Relaxed structures: InAs/In0.375Ga0.625As on In0.81Al0.19As(001)

Each layer is strained to the substrate's lattice, and an alloy is one quasirandom cell.

Bulk In0.375Ga0.625As, strained in its (001) plane (In0.375Ga0.625As), relaxed in r2SCAN+rVV10:
{"group": "Pm", "cell": {"a": 8.494, "b": 8.494, "c": 11.249, "beta": 90.0}, "sites": [["As", "1a", 0.25, 0, 0.9422], ["As", "1a", 0.2623, 0, 0.448], ["As", "1a", 0.7368, 0, 0.4325], ["As", "1a", 0.7501, 0, 0.9372], ["As", "1b", 0.2493, 0.5, 0.4372], ["As", "1b", 0.2627, 0.5, 0.9332], ["As", "1b", 0.7382, 0.5, 0.9282], ["As", "1b", 0.7495, 0.5, 0.422], ["As", "2c", 0.5019, 0.2379, 0.6948], ["As", "2c", 0.5108, 0.25, 0.1756], ["As", "2c", 0.9889, 0.2372, 0.1854], ["As", "2c", 0.999, 0.2502, 0.7046], ["Ga", "1a", 0.504, 0, 0.5675], ["Ga", "1a", 0.5044, 0, 0.0578], ["Ga", "1a", 0.9955, 0, 0.0592], ["Ga", "1b", 0.5047, 0.5, 0.0567], ["Ga", "2c", 0.2543, 0.2462, 0.8177], ["Ga", "2c", 0.7455, 0.2459, 0.3069], ["Ga", "2c", 0.7466, 0.2461, 0.8167], ["In", "1a", 0.9951, 0, 0.5675], ["In", "1b", 0.5045, 0.5, 0.5662], ["In", "1b", 0.9946, 0.5, 0.5667], ["In", "1b", 0.9965, 0.5, 0.0585], ["In", "2c", 0.2541, 0.2454, 0.308]]}

A superlattice of the two layers (48 As, 15 Ga and 33 In atoms), relaxed in r2SCAN:
96
Lattice="8.4938 0 0 0 8.4938 0 0 0 35.4097" pbc="T T T"
In 0 4.298 0.783
In 4.247 4.3 0.835
In 0 8.439 0.784
In 4.247 8.437 0.791
As 2.11 4.272 2.349
As 6.384 4.272 2.349
As 2.121 8.463 2.334
As 6.373 8.463 2.334
In 2.119 2.117 3.858
In 6.374 2.117 3.858
In 2.119 6.372 3.913
In 6.375 6.372 3.913
As 0 2.12 5.414
As 4.247 2.122 5.406
As 4.247 6.369 5.444
As 0 6.371 5.453
In 0 0.009 6.976
In 4.247 0.008 6.971
In 0 4.237 6.975
In 4.247 4.237 6.971
As 2.123 0.002 8.515
As 6.37 0.002 8.515
As 2.124 4.245 8.52
As 6.37 4.245 8.52
In 2.121 2.121 10.059
In 6.373 2.121 10.059
In 2.121 6.373 10.063
In 6.373 6.373 10.063
As 0 2.121 11.604
As 4.247 2.112 11.592
As 0 6.373 11.619
As 4.247 6.382 11.607
In 4.247 4.238 13.118
In 0 0.009 13.162
In 4.247 0.009 13.162
In 0 4.238 13.154
As 2.123 0.021 14.712
As 6.37 0.021 14.712
As 2.142 4.227 14.675
As 6.352 4.227 14.675
In 2.144 6.355 16.198
In 6.349 6.355 16.198
In 2.145 2.141 16.274
In 6.349 2.141 16.274
As 0 6.286 17.699
As 0 2.218 17.801
As 4.247 6.376 17.774
As 4.247 2.116 17.877
Ga 0 4.298 19.136
Ga 4.247 4.293 19.142
Ga 4.247 8.444 19.173
In 0 8.455 19.191
As 2.126 4.343 20.477
As 6.368 4.343 20.477
As 2.238 8.392 20.602
As 6.256 8.392 20.602
In 2.166 2.161 21.969
In 6.328 2.161 21.969
Ga 2.161 6.326 21.965
Ga 6.333 6.326 21.965
As 0 6.363 23.261
As 0 2.116 23.422
As 4.247 6.256 23.382
As 4.247 2.228 23.547
In 0 4.28 24.881
Ga 4.247 4.278 24.895
In 0 8.447 24.887
In 4.247 8.452 24.895
As 2.228 4.26 26.325
As 6.266 4.26 26.325
As 2.123 8.488 26.441
As 6.371 8.488 26.441
Ga 2.159 2.163 27.717
Ga 6.335 2.163 27.717
Ga 2.159 6.338 27.698
Ga 6.335 6.338 27.698
As 0 6.262 28.948
As 0 2.241 29.007
As 4.247 2.127 29.124
As 4.247 6.369 29.065
Ga 0 4.289 30.412
Ga 4.247 4.286 30.434
In 0 8.467 30.39
Ga 4.247 8.456 30.44
As 2.12 4.337 31.762
As 6.373 4.337 31.762
As 2.21 8.406 31.834
As 6.284 8.406 31.834
In 2.142 2.144 33.245
In 6.352 2.144 33.245
Ga 2.141 6.352 33.213
Ga 6.353 6.352 33.213
As 0 6.369 34.544
As 4.247 6.345 34.582
As 0 2.122 34.74
As 4.247 2.141 34.783
